Relaxed structures: Im-3m Li(110) on Pm-3m CoGa(111)

8 cells of Li(110) on 5 of CoGa(111), with [001] along [1-21]; the film is strained by +2.0% and +0.0% in the plane and −0.2% along its normal. The learned potential PET-MAD placed the film on the substrate, for up to three pairs of terminations. DFT then relaxed up to 6 Å on each side of the interface, with the rest of the substrate held and the rest of the film rigid, and the same atoms of each slab alone.

The interface (Co40Ga40Li40), relaxed in r2SCAN+rVV10:
120
Lattice="0 6.9462 0 -10.026 -3.4731 0 0 0 35.84" pbc="T T F"
Ga -8.019 -0.002 6.721
Ga -4.009 -0.002 6.721
Ga -10.025 3.471 6.721
Ga -6.014 3.471 6.721
Ga -2.004 3.471 6.721
Co -6.016 -1.16 7.587
Co -8.021 2.313 7.587
Co -4.011 2.313 7.587
Co 0 2.313 7.587
Co -2.006 5.786 7.587
Ga -8.021 -2.317 8.241
Ga -6.016 1.157 8.241
Ga -2.006 1.157 8.241
Ga -4.011 4.63 8.241
Ga -0.001 4.63 8.241
Co -8.022 -0.001 9.206
Co -4.012 -0.001 9.206
Co -6.017 3.472 9.206
Co -2.006 3.472 9.206
Co -0.001 6.945 9.206
Ga -6.016 -1.159 9.965
Ga -8.021 2.315 9.965
Ga -4.011 2.315 9.965
Ga -0.001 2.315 9.965
Ga -2.006 5.788 9.965
Co -8.022 -2.316 10.797
Co -6.016 1.157 10.797
Co -2.006 1.157 10.797
Co -4.011 4.63 10.797
Co -0.001 4.63 10.797
Ga -8.021 0 11.609
Ga -4.011 0 11.609
Ga 0 0 11.609
Ga -6.016 3.473 11.609
Ga -2.005 3.473 11.609
Co -6.016 -1.158 12.413
Co -8.021 2.315 12.413
Co -4.01 2.315 12.413
Co 0 2.315 12.413
Co -2.005 5.788 12.413
Ga -8.021 -2.315 13.232
Ga -6.016 1.158 13.232
Ga -2.005 1.158 13.232
Ga -4.01 4.631 13.232
Ga 0 4.631 13.232
Co -8.02 -0.002 14.038
Co -4.01 0.004 14.042
Co -0.001 0 14.039
Co -6.014 3.473 14.036
Co -2.006 3.473 14.038
Ga -6.012 -1.157 14.875
Ga -8.021 2.313 14.868
Ga -4.01 2.321 14.886
Ga -0.001 2.317 14.876
Ga -2.007 5.788 14.876
Co -8.021 -2.317 15.656
Co -6.014 1.157 15.664
Co -2.006 1.158 15.662
Co -4.01 4.64 15.677
Co -0.002 4.63 15.671
Ga -8.018 -0.003 16.503
Ga -4.008 0.011 16.516
Ga -6.01 3.476 16.497
Ga -2.01 3.481 16.502
Ga -0.004 6.944 16.506
Co -6.002 -1.164 17.27
Co -8.026 2.307 17.253
Co -4.013 2.35 17.293
Co -0.005 2.325 17.27
Co -2.011 5.782 17.274
Ga -8.025 -2.312 18.19
Ga -6.013 1.16 18.224
Ga -1.993 1.161 18.207
Ga -10.012 1.156 18.293
Ga -4.008 4.668 18.383
Co -6.048 3.477 18.837
Co -1.999 3.456 18.844
Co -10.014 -3.448 18.854
Co -8.006 -0.026 18.851
Co -3.995 0.061 18.866
Li -6.003 -1.188 19.729
Li -8.03 2.262 19.671
Li -1.891 5.718 19.682
Li -0.026 2.35 19.79
Li -4.057 2.47 19.811
Li -8.052 -2.461 20.617
Li -2.204 1.012 20.624
Li -6.11 1.076 20.698
Li -9.937 1.221 20.978
Li -3.781 5.515 21.162
Li -5.585 3.768 21.843
Li -2.099 3.321 21.93
Li -0.246 0.492 22.145
Li -7.858 -0.493 22.171
Li -4.265 0.986 22.431
Li -7.829 2.453 22.461
Li -9.9 -0.84 24.567
Li -4.887 -0.84 24.567
Li -7.394 0.897 24.567
Li -2.381 0.897 24.567
Li -9.9 2.633 24.567
Li -4.887 2.633 24.567
Li -7.394 4.37 24.567
Li -2.381 4.37 24.567
Li -9.902 -2.574 26.981
Li -7.396 -0.837 26.981
Li -9.902 0.899 26.981
Li -4.889 0.899 26.981
Li -7.396 2.636 26.981
Li -2.383 2.636 26.981
Li -4.889 4.372 26.981
Li -2.383 6.109 26.981
Li -9.91 -0.836 29.342
Li -4.897 -0.836 29.342
Li -7.403 0.901 29.342
Li -2.39 0.901 29.342
Li -9.91 2.637 29.342
Li -4.897 2.637 29.342
Li -7.403 4.374 29.342
Li -2.39 4.374 29.342

The strained slab of Im-3m Li(110) alone (Li40), relaxed in r2SCAN+rVV10:
40
Lattice="0 6.9462 0 -10.026 -3.4731 0 0 0 23.04" pbc="T T F"
Li -7.499 -2.526 6.748
Li -10.005 -0.79 6.748
Li -4.992 -0.79 6.748
Li -7.499 0.947 6.748
Li -2.486 0.947 6.748
Li -10.005 2.683 6.748
Li -4.992 2.683 6.748
Li -2.486 4.42 6.748
Li -9.997 -2.528 9.107
Li -7.491 -0.792 9.107
Li -2.478 -0.792 9.107
Li -9.997 0.945 9.107
Li -4.984 0.945 9.107
Li -7.491 2.682 9.107
Li -2.478 2.682 9.107
Li -4.984 4.418 9.107
Li -7.488 -2.531 11.517
Li -9.994 -0.795 11.517
Li -4.981 -0.795 11.517
Li -7.488 0.942 11.517
Li -2.475 0.942 11.517
Li -9.994 2.679 11.517
Li -4.981 2.679 11.517
Li -2.475 4.415 11.517
Li -9.996 -2.529 13.931
Li -7.49 -0.792 13.931
Li -2.477 -0.792 13.931
Li -9.996 0.944 13.931
Li -4.983 0.944 13.931
Li -7.49 2.681 13.931
Li -2.477 2.681 13.931
Li -4.983 4.417 13.931
Li -7.497 -2.527 16.292
Li -10.004 -0.791 16.292
Li -4.991 -0.791 16.292
Li -7.497 0.946 16.292
Li -2.484 0.946 16.292
Li -10.004 2.682 16.292
Li -4.991 2.682 16.292
Li -2.484 4.419 16.292

The interface (Co40Ga40Li40), relaxed in r2SCAN+rVV10:
120
Lattice="0 6.9462 0 -10.026 -3.4731 0 0 0 38.4" pbc="T T F"
Co -8.025 -2.316 7.675
Co -6.02 1.157 7.675
Co -2.009 1.157 7.675
Co -4.014 4.63 7.675
Co -0.004 4.63 7.675
Ga -8.023 -0.001 8.136
Ga -4.013 -0.001 8.136
Ga -0.002 -0.001 8.136
Ga -6.018 3.472 8.136
Ga -2.008 3.472 8.136
Co -6.017 -1.16 9.086
Co -8.023 2.313 9.086
Co -4.012 2.313 9.086
Co -0.002 2.313 9.086
Co -2.007 5.786 9.086
Ga -8.022 -2.317 9.937
Ga -6.017 1.156 9.937
Ga -2.006 1.156 9.937
Ga -4.011 4.629 9.937
Ga -0.001 4.629 9.937
Co -8.021 -0.001 10.743
Co -4.011 -0.001 10.743
Co -6.016 3.472 10.743
Co -2.006 3.472 10.743
Co -0.001 6.945 10.743
Ga -6.016 -1.159 11.511
Ga -8.021 2.315 11.511
Ga -4.011 2.315 11.511
Ga -0.001 2.315 11.511
Ga -2.006 5.788 11.511
Co -8.021 -2.316 12.367
Co -6.016 1.157 12.367
Co -2.006 1.157 12.367
Co -4.011 4.63 12.367
Co 0 4.63 12.367
Ga -8.021 0 13.158
Ga -4.01 0 13.158
Ga 0 0 13.158
Ga -6.016 3.473 13.158
Ga -2.005 3.473 13.158
Co -6.016 -1.158 13.976
Co -8.021 2.315 13.976
Co -4.01 2.315 13.976
Co 0 2.315 13.976
Co -2.005 5.788 13.976
Ga -8.019 -2.318 14.803
Ga -6.016 1.159 14.805
Ga -2.005 1.159 14.805
Ga -4.011 4.629 14.802
Ga -0.002 4.629 14.803
Co -8.021 -0.002 15.602
Co -4.01 -0.002 15.604
Co -10.024 3.471 15.603
Co -6.015 3.476 15.614
Co -2.004 3.476 15.614
Ga -6.013 -1.157 16.439
Ga -8.021 2.312 16.437
Ga -4.01 2.314 16.426
Ga 0 2.312 16.438
Ga -2.007 5.789 16.439
Co -8.009 -2.324 17.223
Co -6.019 1.168 17.224
Co -2 1.167 17.224
Co -4.009 4.624 17.223
Co -0.009 4.622 17.224
Ga -8.027 -0.008 18.116
Ga -4.011 -0.009 18.13
Ga -10.021 3.466 18.116
Ga -6.02 3.479 18.206
Ga -2.001 3.479 18.206
Co -10.015 -1.185 18.833
Co -6.031 -1.13 18.828
Co -8.034 2.288 18.832
Co -4.012 2.293 18.793
Co -1.992 5.817 18.828
Ga -8.014 -2.344 19.71
Ga -5.983 1.205 19.725
Ga -2.038 1.204 19.724
Ga -4.008 4.617 19.671
Ga -0.006 4.603 19.712
Li -7.986 -0.041 20.769
Li -0.035 6.908 20.771
Li -4.014 -0.037 20.873
Li -5.973 -1.921 21.353
Li -7.54 2.558 21.377
Li -4.005 2.645 21.366
Li -0.485 2.563 21.376
Li -2.043 5.041 21.357
Li -8.726 -2.009 23.437
Li -9.32 1.469 23.442
Li -6.505 0.08 23.496
Li -1.51 0.085 23.506
Li -4.011 5.064 23.646
Li -4.008 1.442 23.84
Li -6.35 3.251 23.866
Li -1.667 3.252 23.868
Li -6.518 -1.924 26.117
Li -9.025 -0.187 26.117
Li -4.012 -0.187 26.117
Li -6.518 1.549 26.117
Li -1.505 1.549 26.117
Li -9.025 3.286 26.117
Li -4.012 3.286 26.117
Li -1.505 5.022 26.117
Li -9.027 -1.922 28.531
Li -6.52 -0.185 28.531
Li -1.508 -0.185 28.531
Li -9.027 1.552 28.531
Li -4.014 1.552 28.531
Li -6.52 3.288 28.531
Li -1.508 3.288 28.531
Li -4.014 5.025 28.531
Li -6.528 -1.92 30.892
Li -9.034 -0.184 30.892
Li -4.021 -0.183 30.892
Li -6.528 1.553 30.892
Li -1.515 1.553 30.892
Li -9.034 3.29 30.892
Li -4.021 3.29 30.892
Li -1.515 5.026 30.892
